Relaxed structures from a DFT study of these cases:
- an O vacancy with added 2 H near the interface of amorphous Al2O3 on amorphous InGa3Zn2O8
- an O vacancy near the interface of amorphous Al2O3 on amorphous InGa3Zn2O8

They can include metastable forms and reference structures, such as a clean host or a free molecule. Learned potentials proposed many of the starting structures, and made any amorphous part.

A periodic cell (Al52Ga30H2In10O157Zn20), relaxed in r2SCAN:
271
Lattice="11 0 0 0 11 0 0 0 25.3497" pbc="T T T"
Ga 8.378 3.936 0.227
O 7.883 9.41 0.186
O 0.294 9.921 0.272
In 2.516 3.909 0.457
O 5.586 7.193 0.642
Zn 7.597 0.375 0.73
Zn 3.622 0.665 0.685
Ga 9.591 9.114 0.914
Ga 5.54 5.242 0.968
Ga 3.456 7.358 0.992
O 3.684 5.481 1.146
O 8.97 5.494 1.122
O 5.785 3.212 1.2
O 1.532 7.748 1.181
In 0.008 6.209 1.258
O 8.984 2.841 1.594
O 2.993 2.271 1.659
Zn 10.921 2.861 1.708
O 3.291 10.068 1.692
O 0.356 0.981 1.786
Zn 1.427 9.727 1.918
O 8.98 10.582 2.104
O 6.254 0.375 2.156
O 0.825 4.451 2.275
O 9.855 7.82 2.297
Ga 6.011 2.116 2.623
Zn 8.293 6.41 2.731
O 5.995 5.521 2.796
O 3.942 7.799 2.775
O 7.24 8.01 3.02
Ga 10.254 0.386 3.193
Zn 8.713 3.662 3.288
Ga 2.796 1.999 3.444
Ga 5.627 7.29 3.378
Ga 3.839 9.834 3.423
In 7.266 10.022 3.431
O 0.353 9.831 3.604
O 0.892 6.703 3.798
O 4.609 2.55 3.851
O 7.26 2.492 3.919
Zn 4.742 4.597 3.909
Ga 1.233 4.793 4.05
Ga 10.67 8.072 3.951
O 2.851 0.317 4.096
O 9.953 1.909 4.269
O 8.706 5.264 4.279
Zn 2.736 7.125 4.262
O 5.41 9.705 4.357
O 1.722 2.942 4.553
O 3.058 5.227 4.661
O 8.653 10.707 4.867
O 2.943 8.876 5.008
Zn 1.604 10.315 5.123
Ga 8.242 1.541 5.208
O 5.216 7.172 5.197
Ga 5.392 2.447 5.574
O 5.821 4.256 5.629
O 9.993 7.99 5.632
O 0.445 4.701 5.776
Zn 10.616 2.923 5.871
O 6.563 1.112 6.029
Ga 4.621 8.808 5.95
In 7.754 4.993 6.153
O 8.648 2.897 6.517
In 2.373 3.879 6.515
Zn 4.744 5.846 6.467
Zn 10.659 6.298 6.569
In 9.03 9.562 6.64
O 3.938 2.399 6.724
O 0.531 10.284 6.682
O 4.48 10.412 6.953
O 6.991 9.124 7.138
Ga 6.266 10.807 7.334
O 0.874 2.484 7.423
O 9.09 5.766 7.511
O 1.198 7.013 7.52
Zn 1.495 0.643 7.625
O 6.271 5.898 7.739
O 4.163 7.971 7.729
O 3.551 5.076 7.775
Ga 0.771 8.733 7.756
O 8.702 0.257 7.989
Ga 4.329 1.872 8.438
In 7.93 2.239 8.514
O 10.03 8.948 8.534
Ga 3.784 9.724 8.601
O 6.035 1.153 8.663
Zn 2.766 6.678 8.721
In 6.109 7.795 8.736
O 3.034 0.667 8.853
O 1.994 9.374 8.918
Ga 5.357 4.789 9.022
Ga 0.283 2.698 9.191
Zn 8.692 5.054 9.214
O 7.029 3.982 9.462
O 9.57 3.196 9.58
O 5.366 9.639 9.6
Ga 9.531 10.819 9.647
O 0.14 0.846 9.7
O 4.384 3.24 9.662
O 1.48 3.929 9.899
O 4.712 6.267 10.009
Ga 9.412 7.938 9.955
O 7.64 7.553 10.087
Zn 1.746 10.916 10.261
Zn 6.264 0.134 10.463
O 8.162 0.873 10.53
O 9.759 6.204 10.561
O 1.88 6.862 10.645
Ga 2.98 3.327 10.832
O 9.804 9.467 11.05
In 0.542 5.361 11.216
O 2.808 9.765 11.325
O 2.398 1.702 11.508
H 7.168 4.073 11.623
In 9.13 2.352 11.678
Zn 7.928 6.363 11.691
Ga 4.389 6.224 11.809
Ga 2.057 8.233 11.87
O 5.368 0.785 12.054
O 10.786 3.555 12.119
O 3.563 4.518 12.143
O 7.944 4.274 12.182
Zn 3.613 0.146 12.365
O 6.085 6.646 12.493
Ga 1.087 1.478 12.814
O 10.306 1.002 12.936
O 3.467 7.471 12.885
Ga 9.809 9.151 12.891
O 8.502 7.8 13.032
O 0.553 8.345 13.097
O 0.532 5.649 13.408
O 2.01 0.048 13.536
Ga 6.721 8.077 13.495
Ga 6.292 0.88 13.618
O 7.893 1.932 13.647
Zn 4.048 3.755 13.838
Al 0.049 4.022 13.846
O 6.823 9.958 13.816
O 1.325 2.792 14.047
Al 7.733 3.868 13.996
O 5.942 3.954 14.105
Al 0.549 7.095 14.369
O 9.462 3.765 14.604
O 9.616 10.029 14.559
Ga 9.496 1.017 14.678
Al 3.691 7.486 14.666
H 5.389 1.153 14.854
O 7.631 5.566 14.879
O 4.013 5.696 14.887
O 5.733 7.459 15.035
Al 5.818 5.511 15.067
O 3.433 9.258 15.1
Al 2.106 10.497 15.156
O 2.015 6.941 15.321
O 10.243 7.34 15.529
Al 7.374 9.994 15.496
O 3.158 3.518 15.614
Al 2.364 5.224 15.707
Al 1.494 2.525 15.831
O 0.742 4.339 15.886
O 8.167 0.448 16.012
O 10.622 1.91 16.03
Al 8.622 6.611 15.983
O 0.783 9.696 16.048
O 2.375 0.991 16.062
O 8.158 8.492 16.084
Al 10.07 9.061 16.081
Al 9.861 3.604 16.425
O 5.893 9.736 16.43
O 5.691 4.578 16.73
Al 4.213 9.443 16.674
Al 6.3 8.028 16.928
O 8.055 2.976 16.959
Al 4.178 3.793 17.039
O 9.153 5.194 16.985
O 7.157 6.501 17.247
O 4.391 7.741 17.201
Al 7.373 4.598 17.384
Al 7.949 1.318 17.536
O 2.876 5.199 17.523
O 3.065 10.258 17.617
O 4.341 2.292 17.849
O 1.664 2.62 17.768
Al 1.331 9.659 17.769
Al 2.809 1.092 17.92
O 10.337 9.155 18.075
O 10.437 3.493 18.236
Al 3.097 6.989 18.157
O 1.62 7.969 18.176
O 6.531 0.646 18.338
Al 1.277 4.309 18.395
O 1.029 0.246 18.545
O 9.414 0.871 18.489
Al 0.002 1.806 18.494
O 0.329 5.765 18.534
O 6.925 8.575 18.546
Al 9.617 5.097 18.942
Al 10.967 7.46 18.945
Al 7.481 6.932 19.045
O 7.683 4.84 19.13
O 9.223 6.932 19.113
Al 5.236 1.622 19.278
Al 9.564 10.296 19.335
Al 6.46 10.103 19.451
O 3.511 0.935 19.662
O 4.813 9.375 19.68
O 3.61 6.756 19.785
O 2.021 4.257 20.073
O 6.114 6.474 20.101
O 0.597 1.928 20.206
O 6.135 2.944 20.154
O 8.081 10.158 20.228
Al 1.109 0.185 20.46
Al 6.315 4.73 20.548
O 2.203 9.759 20.56
O 5.819 0.504 20.661
O 9.96 4.752 20.662
O 0.382 7.516 20.657
Al 5.057 7.858 20.664
O 10.568 10.35 20.747
Al 3.877 10.479 20.701
Al 3.075 5.5 20.871
Al 1.408 3.036 21.258
O 4.504 4.592 21.376
Al 6.716 1.836 21.52
Al 0.185 5.863 21.562
Al 1.863 8.189 21.558
O 6.408 8.648 21.573
O 3.713 8.242 21.876
Al 7.749 9.638 21.904
O 8.398 2.382 21.968
O 7.34 4.915 22.041
O 1.937 6.263 21.964
Al 9.027 4.252 22.144
O 1.131 0.451 22.245
O 2.803 2.472 22.245
O 0.513 3.987 22.405
O 4.014 10.952 22.487
Al 10.75 10.222 22.591
Al 4.247 3.413 22.676
O 9.232 9.09 22.705
O 7.227 0.16 22.844
O 9.892 6.074 22.753
O 5.743 2.492 22.854
O 0.944 8.874 23.03
Al 2.591 0.855 23.058
O 5.117 6.419 23.308
Al 6.685 5.791 23.45
Al 8.584 1.431 23.483
Al 4.315 7.925 23.488
Al 5.488 10.839 23.525
Al 9.346 7.506 23.554
O 10.068 0.512 23.864
O 9.35 3.779 23.939
O 7.676 7.146 24.035
Al 0.115 3.974 24.095
O 5.487 9.169 24.115
O 4.112 3.516 24.426
O 2.975 8.023 24.617
O 2.168 0.563 24.7
Al 5.771 2.626 24.78
O 6.704 4.608 24.823
Al 1.152 8.417 24.787
O 5.176 0.896 24.889
O 7.599 1.952 24.867
O 0.987 5.192 24.989
O 10.371 7.731 24.974
O 0.577 2.603 25.098
Al 6.671 8.23 25.066
Al 0.47 0.767 25.262

A periodic cell (Al52Ga30H2In10O157Zn20, charge +1, net moment 1 μB), relaxed in r2SCAN:
271
Lattice="11 0 0 0 11 0 0 0 25.3497" pbc="T T T"
Ga 8.357 3.907 0.214
O 7.856 9.391 0.23
O 0.283 9.914 0.278
In 2.501 3.907 0.44
Zn 7.569 0.349 0.706
Zn 3.604 0.687 0.68
O 5.584 7.198 0.711
Ga 9.581 9.102 0.924
Ga 5.53 5.236 0.954
Ga 3.44 7.345 0.988
O 5.772 3.203 1.195
O 3.674 5.471 1.168
O 8.95 5.46 1.159
O 1.515 7.735 1.199
In 10.986 6.194 1.258
O 8.978 2.823 1.594
O 2.987 2.294 1.678
Zn 10.918 2.866 1.698
O 3.295 10.109 1.721
O 0.372 0.988 1.765
Zn 1.443 9.716 1.897
O 8.989 10.569 2.125
O 6.265 0.359 2.17
O 0.791 4.454 2.323
O 9.867 7.811 2.331
Ga 6.037 2.106 2.603
Zn 8.304 6.435 2.742
O 6.011 5.51 2.785
O 3.934 7.822 2.769
O 7.248 8.012 3.07
Ga 10.299 0.372 3.16
Zn 8.672 3.737 3.221
Ga 5.623 7.284 3.318
Ga 3.86 9.859 3.437
In 7.285 10.022 3.449
Ga 2.819 2 3.454
O 0.392 9.834 3.612
O 4.645 2.544 3.853
O 7.301 2.485 3.894
Zn 4.766 4.578 3.877
O 0.942 6.703 3.851
Ga 10.723 8.072 3.958
O 2.882 0.337 4.14
Ga 1.266 4.801 4.076
O 10.044 1.854 4.28
O 8.735 5.276 4.282
Zn 2.788 7.12 4.268
O 5.423 9.748 4.396
O 1.764 2.941 4.59
O 3.111 5.209 4.678
O 8.676 10.684 4.894
O 2.947 8.882 5.019
Ga 8.331 1.544 5.15
Zn 1.624 10.33 5.138
O 5.184 7.195 5.153
Ga 5.481 2.461 5.546
O 5.91 4.26 5.597
O 10.095 8.011 5.656
O 0.537 4.708 5.831
Zn 10.717 2.913 5.856
Ga 4.598 8.806 5.949
O 6.653 1.132 6.005
In 7.828 5 6.172
Zn 4.816 5.828 6.397
O 8.748 2.891 6.453
In 2.457 3.85 6.523
Zn 10.784 6.334 6.618
In 9.181 9.59 6.662
O 4.066 2.413 6.751
O 0.682 10.267 6.764
O 4.534 10.402 6.977
O 7.154 9.179 7.23
Ga 6.315 10.799 7.238
O 0.97 2.485 7.451
O 9.191 5.764 7.471
O 6.337 5.969 7.64
O 1.343 7.029 7.582
Zn 1.542 0.638 7.776
O 3.686 5.032 7.76
O 4.243 8.009 7.761
Ga 0.929 8.744 7.869
O 9.005 0.306 7.952
In 8.085 2.194 8.415
Ga 4.479 1.878 8.453
O 10.151 8.921 8.521
O 6.172 1.111 8.605
Zn 2.953 6.67 8.724
In 6.213 7.782 8.738
Ga 3.9 9.743 8.672
O 3.186 0.687 8.895
Ga 5.461 4.789 8.931
O 7.13 3.942 9.105
O 2.112 9.412 9.076
Ga 0.386 2.745 9.231
Zn 8.788 5.112 9.216
O 9.656 3.216 9.495
O 0.349 0.859 9.683
O 4.55 3.21 9.741
O 5.5 9.608 9.666
Ga 9.717 10.866 9.652
O 1.654 3.954 9.834
O 4.837 6.244 9.94
Ga 9.509 7.883 9.914
O 7.799 7.244 9.959
O 10.119 6.219 10.33
Zn 2.01 0.05 10.419
Zn 6.499 0.078 10.392
O 8.32 0.917 10.432
O 2.257 6.897 10.726
Ga 3.083 3.336 10.864
O 9.78 9.456 10.963
H 5.601 2.255 11.124
In 0.794 5.429 11.173
O 3.055 9.887 11.502
O 5.771 1.437 11.635
O 2.462 1.755 11.597
In 9.05 2.557 11.611
Zn 7.786 6.218 11.697
Ga 4.32 6.336 11.735
O 10.913 3.574 11.926
Ga 2.217 8.351 11.94
O 3.548 4.611 12.122
O 8.086 4.377 12.175
O 6.015 6.802 12.371
Zn 3.605 0.221 12.801
O 10.243 1.17 12.798
Ga 1.029 1.584 12.815
Ga 9.794 9.08 12.781
O 8.476 7.766 12.914
O 3.478 7.479 13.01
O 0.584 8.312 12.956
O 0.624 5.626 13.325
Ga 6.694 8.151 13.429
Ga 6.076 1.744 13.478
O 1.751 0.061 13.568
O 7.961 2.038 13.638
Al 10.957 4.05 13.635
O 6.616 9.971 13.589
O 5.934 3.537 13.889
Zn 4.094 4.05 13.893
Al 7.739 4.011 13.884
O 1.217 2.898 14.076
Al 0.607 7.082 14.253
O 9.68 10.062 14.328
Ga 9.429 1.003 14.542
O 9.479 3.995 14.58
O 7.421 5.558 14.843
Al 3.699 7.534 14.804
H 5.742 1.065 14.947
O 4.136 5.74 15.032
O 5.747 7.659 15.051
O 3.304 9.332 15.092
Al 1.929 10.51 15.195
Al 6.678 10.663 15.167
O 1.999 6.891 15.29
O 10.236 7.302 15.309
O 3.103 3.553 15.597
Al 5.823 5.897 15.643
Al 1.395 2.535 15.845
Al 2.317 5.219 15.782
Al 8.646 6.556 15.813
Al 9.917 9.053 15.81
O 8.114 0.348 15.912
O 10.518 1.931 15.905
O 8.236 8.376 16.029
O 2.276 0.999 16.067
O 0.601 9.694 16.082
O 0.738 4.344 16.174
Al 9.825 3.612 16.384
O 5.739 9.867 16.405
Al 6.593 8.309 16.741
Al 4.074 9.416 16.699
O 5.664 4.433 16.78
O 8.046 2.902 16.895
O 9.015 5.2 16.938
O 4.137 7.688 17.005
Al 4.096 3.743 17.056
O 6.876 6.528 17.12
Al 7.346 4.455 17.386
Al 7.958 1.237 17.459
O 2.851 5.184 17.56
O 2.914 10.221 17.638
O 4.243 2.228 17.834
O 1.562 2.572 17.808
Al 1.145 9.621 17.82
Al 2.693 1.048 17.949
Al 2.988 6.99 18.143
O 10.311 3.476 18.238
O 1.508 7.928 18.185
O 6.506 0.661 18.298
Al 1.15 4.319 18.27
O 10.319 9.134 18.264
O 9.365 0.834 18.488
O 6.909 8.643 18.455
O 0.947 0.245 18.601
Al 10.928 1.814 18.573
O 0.202 5.763 18.563
Al 7.344 6.94 18.929
Al 9.522 5.097 18.969
Al 10.841 7.465 18.974
O 7.589 4.829 19.09
O 9.08 6.908 19.078
Al 5.174 1.61 19.26
Al 6.427 10.145 19.418
Al 9.511 10.279 19.394
O 3.461 0.899 19.681
O 4.796 9.378 19.676
O 3.554 6.792 19.764
O 1.944 4.271 20.016
O 6.045 2.969 20.133
O 6.048 6.495 20.057
O 0.519 1.927 20.272
O 8.011 10.106 20.253
Al 1.037 0.18 20.502
Al 6.237 4.755 20.526
O 5.819 0.526 20.636
O 2.119 9.731 20.568
O 9.865 4.742 20.684
O 0.266 7.501 20.69
Al 4.998 7.859 20.66
Al 3.793 10.432 20.7
Al 3 5.504 20.811
O 10.477 10.398 20.828
Al 1.383 3.07 21.231
O 4.441 4.633 21.368
Al 6.657 1.876 21.486
Al 0.123 5.844 21.563
Al 1.784 8.163 21.554
O 6.328 8.597 21.645
O 1.889 6.268 21.934
O 3.658 8.249 21.874
Al 7.685 9.592 21.923
O 8.334 2.38 21.975
O 7.265 4.926 22.03
O 2.768 2.483 22.234
Al 8.947 4.248 22.155
O 1.11 0.416 22.289
O 0.507 4.02 22.397
O 3.99 10.947 22.478
Al 10.7 10.207 22.627
Al 4.203 3.438 22.663
O 9.175 9.074 22.743
O 5.699 2.508 22.843
O 9.852 6.053 22.788
O 7.189 0.121 22.874
O 0.887 8.844 23.049
Al 2.575 0.865 23.053
O 5.062 6.413 23.393
Al 8.524 1.389 23.466
Al 6.639 5.799 23.451
Al 4.279 7.938 23.479
Al 5.455 10.826 23.524
Al 9.311 7.492 23.572
O 10.026 0.505 23.891
O 9.323 3.778 23.938
Al 0.088 3.991 24.077
O 7.639 7.135 24.062
O 5.441 9.168 24.156
O 4.086 3.52 24.424
O 2.948 8.025 24.631
O 2.16 0.585 24.706
Al 5.745 2.625 24.761
O 6.685 4.602 24.822
Al 1.125 8.401 24.792
O 5.159 0.897 24.888
O 7.574 1.949 24.867
O 0.966 5.192 25.003
O 10.334 7.717 25.007
O 0.561 2.619 25.09
Al 6.636 8.225 25.081
Al 0.452 0.773 25.241

A periodic cell (Al52Ga30H2In10O157Zn20, charge +2), relaxed in r2SCAN:
271
Lattice="11 0 0 0 11 0 0 0 25.3497" pbc="T T T"
Ga 8.358 3.916 0.217
O 7.86 9.407 0.218
O 0.282 9.925 0.276
In 2.505 3.916 0.434
Zn 7.546 0.359 0.702
Zn 3.605 0.69 0.664
O 5.587 7.205 0.696
Ga 9.579 9.115 0.919
Ga 5.533 5.249 0.956
Ga 3.434 7.35 0.996
O 5.778 3.213 1.201
O 3.675 5.478 1.17
O 8.94 5.473 1.155
In 10.974 6.204 1.236
O 1.51 7.74 1.196
O 8.966 2.836 1.612
O 2.988 2.299 1.669
Zn 10.907 2.891 1.679
O 3.284 10.127 1.728
O 0.365 1.012 1.752
Zn 1.437 9.707 1.896
O 8.971 10.575 2.135
O 6.249 0.368 2.17
O 0.781 4.476 2.314
O 9.85 7.816 2.317
Ga 6.009 2.11 2.611
Zn 8.289 6.437 2.739
O 5.993 5.519 2.796
O 3.924 7.834 2.776
Ga 10.291 0.396 3.13
O 7.232 8.015 3.091
Zn 8.639 3.724 3.243
Ga 5.606 7.289 3.338
Ga 2.791 2.006 3.442
Ga 3.84 9.883 3.448
In 7.262 10.027 3.448
O 0.359 9.842 3.596
O 7.253 2.475 3.935
O 4.617 2.551 3.862
Zn 4.729 4.587 3.866
O 0.91 6.722 3.879
Ga 10.682 8.087 3.955
O 2.843 0.351 4.147
Ga 1.239 4.82 4.07
O 10.003 1.836 4.285
O 8.704 5.273 4.291
Zn 2.76 7.143 4.274
O 5.398 9.793 4.417
O 1.734 2.951 4.576
O 3.083 5.224 4.682
O 2.92 8.904 5.026
O 8.583 10.688 4.95
Zn 1.574 10.334 5.122
Ga 8.298 1.543 5.181
O 5.161 7.224 5.17
Ga 5.452 2.481 5.555
O 5.864 4.285 5.605
O 10.036 8.023 5.652
Zn 10.694 2.905 5.832
O 0.501 4.7 5.824
Ga 4.574 8.838 5.959
O 6.643 1.215 6.146
In 7.781 5.007 6.171
Zn 4.765 5.853 6.397
O 8.742 2.898 6.473
In 2.423 3.851 6.508
Zn 10.719 6.325 6.571
In 9.095 9.58 6.683
O 0.573 10.285 6.723
O 4.032 2.42 6.761
O 4.49 10.427 7.003
O 7.067 9.181 7.25
Ga 6.267 10.819 7.299
O 0.933 2.458 7.441
O 9.135 5.786 7.478
O 1.276 7.028 7.529
Zn 1.535 0.613 7.704
O 6.279 5.988 7.662
O 3.629 5.044 7.757
O 4.179 8.022 7.772
Ga 0.83 8.735 7.798
O 8.877 0.276 8.04
In 7.992 2.184 8.405
Ga 4.419 1.876 8.467
O 10.08 8.905 8.527
O 6.093 1.089 8.715
Zn 2.852 6.677 8.706
Ga 3.828 9.747 8.678
In 6.136 7.801 8.751
O 3.104 0.705 8.905
Ga 5.384 4.794 8.909
O 2.015 9.455 8.962
O 7.06 3.938 9.068
Ga 0.322 2.718 9.198
Zn 8.732 5.038 9.171
O 9.589 3.173 9.519
O 0.222 0.874 9.747
O 4.488 3.221 9.738
O 5.39 9.608 9.726
Ga 9.609 10.861 9.725
O 1.548 3.971 9.823
O 4.729 6.243 9.938
Ga 9.418 7.902 9.923
O 7.678 7.413 10.052
Zn 1.838 10.99 10.341
O 9.886 6.184 10.409
Zn 6.434 0.031 10.474
O 8.205 0.884 10.561
O 1.964 6.92 10.624
Ga 3.008 3.396 10.816
O 9.772 9.446 11.015
In 0.63 5.418 11.167
O 2.915 9.818 11.374
O 2.474 1.779 11.546
H 5.213 1.908 11.524
In 9.077 2.499 11.648
Zn 7.934 6.161 11.653
Ga 4.42 6.253 11.747
Ga 2.119 8.277 11.878
O 5.394 1.091 12.025
O 10.923 3.538 11.978
O 3.556 4.589 12.13
O 8.114 4.311 12.174
O 6.101 6.625 12.388
Zn 3.61 0.215 12.472
Ga 1.077 1.62 12.802
O 10.313 1.107 12.859
O 3.505 7.469 12.861
Ga 9.776 9.075 12.853
O 8.564 7.66 12.963
O 0.58 8.364 13.045
O 0.51 5.683 13.344
Ga 6.749 8.027 13.367
O 1.97 0.151 13.526
O 6.812 9.837 13.586
O 8.016 1.997 13.671
Al 10.981 4.064 13.685
Ga 6.207 1.632 13.808
O 5.976 3.473 13.923
Zn 4.133 4.004 13.884
Al 7.771 4.002 13.88
O 1.271 2.922 14.073
Al 0.552 7.115 14.33
O 9.607 10.024 14.458
Ga 9.497 1.018 14.603
O 9.492 3.941 14.598
Al 3.732 7.534 14.636
H 5.33 0.815 14.76
O 7.463 5.561 14.818
O 4.136 5.742 14.97
O 5.71 7.608 14.981
O 3.384 9.305 15.036
Al 2.05 10.541 15.137
O 2.043 6.923 15.239
Al 7.3 10.031 15.25
O 10.214 7.352 15.468
O 3.154 3.569 15.597
Al 5.842 5.86 15.55
Al 1.462 2.564 15.84
Al 2.371 5.251 15.761
O 8.149 0.41 15.918
O 10.591 1.944 15.945
Al 8.589 6.602 15.878
O 2.345 1.025 16.039
O 8.109 8.522 16.001
Al 10.011 9.085 16.033
O 0.73 9.719 16.011
O 0.791 4.377 16.135
O 5.873 9.85 16.336
Al 9.851 3.618 16.395
Al 4.196 9.496 16.599
O 5.693 4.473 16.755
O 8.061 2.916 16.92
O 9.047 5.201 16.932
Al 6.373 8.213 16.883
Al 4.134 3.774 17.062
O 6.974 6.524 17.076
O 4.388 7.796 17.142
Al 7.371 4.477 17.389
Al 7.946 1.247 17.469
O 2.925 5.246 17.534
O 3.033 10.263 17.571
Al 1.292 9.664 17.737
O 4.308 2.261 17.831
O 1.629 2.601 17.783
Al 2.771 1.085 17.921
O 10.306 9.153 18.042
Al 3.109 7.053 18.146
O 1.593 7.972 18.13
O 10.369 3.494 18.221
O 6.521 0.644 18.317
Al 1.202 4.338 18.262
O 9.401 0.842 18.448
O 1.006 0.242 18.541
Al 10.971 1.815 18.516
O 0.258 5.787 18.504
O 6.927 8.6 18.515
Al 9.577 5.121 18.929
Al 10.918 7.477 18.905
Al 7.409 6.918 18.988
O 9.151 6.946 19.028
O 7.623 4.887 19.085
Al 5.217 1.619 19.264
Al 9.54 10.281 19.325
Al 6.45 10.132 19.45
O 3.495 0.922 19.659
O 4.814 9.388 19.685
O 3.58 6.806 19.781
O 1.962 4.284 20.003
O 6.098 2.976 20.128
O 6.068 6.495 20.076
O 0.556 1.92 20.217
O 8.062 10.142 20.23
Al 1.082 0.177 20.454
O 2.176 9.747 20.544
Al 6.248 4.757 20.55
O 9.894 4.78 20.646
O 0.328 7.528 20.621
O 5.831 0.533 20.651
Al 5.027 7.874 20.675
O 10.542 10.343 20.739
Al 3.84 10.469 20.697
Al 3.019 5.511 20.812
Al 1.38 3.071 21.21
O 4.456 4.625 21.361
Al 6.691 1.882 21.498
Al 0.141 5.88 21.528
Al 1.827 8.183 21.536
O 6.377 8.636 21.606
O 1.897 6.275 21.925
O 3.684 8.255 21.884
Al 7.725 9.631 21.906
O 8.369 2.397 21.974
O 7.298 4.933 22.03
Al 8.993 4.27 22.141
O 1.117 0.426 22.242
O 2.766 2.496 22.222
O 0.478 4.008 22.372
O 4.001 10.969 22.476
Al 10.73 10.212 22.58
Al 4.21 3.435 22.661
O 9.87 6.087 22.746
O 9.208 9.094 22.715
O 5.715 2.519 22.841
O 7.212 0.148 22.862
Al 2.571 0.873 23.035
O 0.912 8.854 23.026
O 5.087 6.425 23.366
Al 8.553 1.409 23.467
Al 6.661 5.802 23.451
Al 4.287 7.938 23.492
Al 5.469 10.84 23.518
Al 9.323 7.511 23.553
O 10.053 0.515 23.862
O 9.332 3.818 23.942
Al 0.099 3.997 24.065
O 7.657 7.148 24.05
O 5.456 9.177 24.137
O 4.09 3.52 24.42
O 2.953 8.031 24.636
O 2.159 0.587 24.686
Al 5.757 2.64 24.762
O 6.684 4.608 24.823
Al 1.129 8.413 24.78
O 5.18 0.904 24.891
O 7.594 1.964 24.865
O 0.975 5.201 24.988
O 10.343 7.73 24.989
O 0.564 2.627 25.081
Al 6.646 8.232 25.07
Al 0.455 0.78 25.229
